Relaxed surfaces of Si3Cd2Se8 (P-4)

Miller indices refer to the conventional cell with roughly a = 6.0 Å, c = 9.8 Å. A slab's termination, or an adsorbate's site, needn't be the most stable one. Unless it was free, the lattice is the bulk crystal's, which may come from another functional.

A (001) slab (4 Cd, 16 Se and 6 Si atoms), relaxed in r2SCAN with the first 14 atoms held:
26
Lattice="5.9895 0 0 0 5.9895 0 0 0 34.0175" pbc="T T F"
Si 0 0 12.099
Se 1.348 1.535 13.167
Se 4.642 4.454 13.167
Si 0 2.995 14.33
Se 4.551 1.606 15.423
Se 1.439 4.384 15.423
Cd 0 0 17.009
Cd 2.995 2.995 17.009
Se 1.606 1.439 18.595
Se 4.384 4.551 18.595
Si 2.995 0 19.688
Se 4.454 1.348 20.851
Se 1.535 4.642 20.851
Si 0 0 21.918
Cd 2.995 2.995 8.418
Se 1.475 1.109 8.608
Se 4.514 4.881 8.608
Si 2.995 0 9.869
Se 4.408 1.364 11.097
Se 1.581 4.625 11.097
Se 1.312 1.497 23.071
Se 4.678 4.493 23.071
Si 0 2.995 24.301
Cd 0 0 25.438
Se 4.42 1.949 25.524
Se 1.57 4.041 25.524

A (100) slab (8 Cd, 32 Se and 12 Si atoms), relaxed in r2SCAN with the first 20 atoms held:
52
Lattice="5.9895 0 0 0 19.6375 0 0 0 26.359" pbc="T T F"
Se 1.535 1.067 11.532
Se 1.535 10.886 11.532
Se 4.384 3.323 11.624
Se 4.384 13.142 11.624
Se 4.642 8.751 11.72
Se 4.642 18.57 11.72
Se 1.439 6.495 11.79
Se 1.439 16.314 11.79
Cd 2.995 4.909 13.18
Si 0 7.588 13.18
Cd 2.995 14.728 13.18
Si 0 17.407 13.18
Se 4.551 6.495 14.569
Se 1.348 8.751 14.639
Se 4.551 16.314 14.569
Se 1.348 18.57 14.639
Se 1.606 3.323 14.735
Se 1.606 13.142 14.735
Se 4.454 1.067 14.827
Se 4.454 10.886 14.827
Cd 2.598 5.414 7.795
Si 0.621 7.11 7.825
Se 5.173 16.683 8.347
Se 1.33 9.045 8.576
Se 1.647 3.212 8.672
Se 1.845 13.457 8.684
Se 1.029 18.114 8.666
Se 4.476 0.966 8.829
Se 4.66 6.602 8.793
Se 4.417 10.982 8.841
Cd 5.899 14.783 9.994
Si 2.905 12.216 10.147
Si 3.068 2.127 10.186
Si 0.052 19.496 10.18
Cd 0.107 4.735 10.309
Si 5.887 9.99 10.251
Si 0.102 0.172 16.108
Cd 5.882 14.554 16.05
Si 3.085 2.398 16.212
Si 5.937 9.677 16.179
Si 2.921 11.946 16.173
Cd 0.09 4.964 16.365
Se 1.573 1.163 17.518
Se 1.514 10.785 17.53
Se 1.329 16.421 17.566
Se 4.145 3.638 17.675
Se 4.96 8.295 17.693
Se 4.343 13.03 17.687
Se 4.659 18.863 17.783
Se 0.816 6.864 18.012
Si 5.368 16.929 18.534
Cd 3.392 15.232 18.564

A (001) slab (4 Cd, 16 Se and 6 Si atoms), relaxed in r2SCAN with the first 13 atoms held:
26
Lattice="5.9895 0 0 0 5.9895 0 0 0 32.9501" pbc="T T F"
Cd 0 0 12.099
Cd 2.995 2.995 12.099
Se 1.606 1.439 13.685
Se 4.384 4.551 13.685
Si 2.995 0 14.778
Se 4.454 1.348 15.941
Se 1.535 4.642 15.941
Si 0 0 17.009
Se 1.348 1.535 18.076
Se 4.642 4.454 18.076
Si 0 2.995 19.239
Se 4.551 1.606 20.332
Se 1.439 4.384 20.332
Si 0 0 6.919
Se 1.257 1.609 8.095
Se 4.733 4.381 8.095
Si 0 2.995 9.439
Se 4.551 1.594 10.51
Se 1.439 4.396 10.51
Cd 0 0 21.871
Cd 2.995 2.995 21.957
Se 1.561 1.397 23.517
Se 4.429 4.592 23.517
Si 2.995 0 24.596
Se 3.839 0.889 26.466
Se 2.151 5.101 26.466

A (101) slab (8 Cd, 32 Se and 12 Si atoms), relaxed in r2SCAN with the first 20 atoms held:
52
Lattice="11.5014 0 0 0 11.979 0 0 0 24.6065" pbc="T T F"
Si 1.799 0 10.452
Si 1.799 5.99 10.452
Se 5.473 4.454 10.763
Se 5.473 10.444 10.763
Se 0.143 1.439 11.069
Se 0.143 7.428 11.069
Cd 9.454 0 11.613
Cd 9.454 5.99 11.613
Se 7.351 1.606 12.016
Se 7.351 7.595 12.016
Se 2.032 4.642 12.303
Se 2.032 10.631 12.303
Se 3.757 1.535 13.575
Se 3.757 7.525 13.575
Se 9.972 4.551 13.81
Se 9.972 10.54 13.81
Si 2.144 0 14.17
Cd 7.895 2.995 14.17
Si 2.144 5.99 14.17
Cd 7.895 8.984 14.17
Se 5.04 10.935 7.024
Se 6.792 1.604 8.441
Se 6.855 7.552 8.51
Se 1.642 4.839 8.561
Se 1.593 10.765 8.59
Si 5.163 11.907 8.902
Cd 11.277 3.361 9.428
Cd 11.23 9.309 9.405
Se 8.894 4.412 9.492
Se 8.883 10.418 9.509
Se 3.585 1.341 9.941
Si 5.5 6.488 9.942
Se 3.528 7.522 9.957
Si 7.251 2.969 10.164
Si 7.179 9.094 10.22
Se 5.631 10.299 14.334
Se 5.714 4.381 14.469
Se 0.419 7.275 14.936
Si 10.039 0.344 15.088
Se 0.461 1.43 15.063
Si 4.061 3.056 15.363
Si 4.032 8.97 15.36
Si 10.232 5.808 15.728
Se 2.377 4.496 15.897
Se 2.378 10.515 15.912
Cd 5.73 0.239 15.987
Cd 6.153 6.36 16.126
Se 8.413 1.237 16.238
Se 8.557 7.424 16.157
Se 4.545 2.043 17.301
Se 4.501 7.987 17.286
Se 10.399 4.562 17.439

A (201) slab (8 Cd, 32 Se and 12 Si atoms), relaxed in r2SCAN with the first 21 atoms held:
52
Lattice="5.9895 0 0 0 20.5306 0 0 0 27.6175" pbc="T T F"
Se 4.454 9.058 11.375
Si 0 15.776 11.702
Se 4.384 1.012 11.834
Se 1.606 11.243 11.946
Si 0 7.644 12.353
Se 4.551 14.326 12.712
Se 1.439 3.997 12.919
Si 2.995 9.778 13.004
Se 1.348 16.463 13.437
Se 4.642 6.175 13.51
Cd 2.995 2.075 13.785
Cd 0 12.34 13.785
Se 1.535 8.272 13.953
Se 4.454 18.45 14.24
Si 0 4.637 14.567
Se 4.384 10.403 14.699
Se 1.606 0.104 14.811
Si 0 17.036 15.217
Se 4.551 3.187 15.577
Se 1.439 13.389 15.783
Si 2.995 19.169 15.868
Se 0.835 5.084 7.375
Cd 2.896 6.412 7.637
Se 4.73 8.061 7.938
Se 4.406 20.25 8.69
Si 5.727 6.295 8.952
Se 1.776 2.247 9.084
Se 4.217 4.906 9.892
Se 1.148 15.13 9.911
Si 2.802 0.617 10.094
Se 1.268 7.011 10.575
Si 5.396 19.493 10.585
Cd 5.947 3.162 10.727
Se 4.515 17.413 10.828
Se 1.598 19.375 11.033
Cd 2.613 13.537 11.242
Cd 5.615 0.792 16.294
Se 1.473 5.299 16.257
Cd 3.365 11.966 16.549
Se 4.743 15.559 16.457
Se 1.527 17.674 16.791
Se 4.391 6.831 17.334
Se 1.636 8.98 17.475
Si 0.32 14.224 17.63
Si 0.615 6.82 17.721
Se 3.988 19.998 17.704
Se 4.766 12.654 18.585
Cd 5.765 10.315 18.871
Si 3.141 7.889 18.983
Se 1.601 14.811 19.208
Se 1.578 6.384 19.747
Se 4.181 9.026 20.527
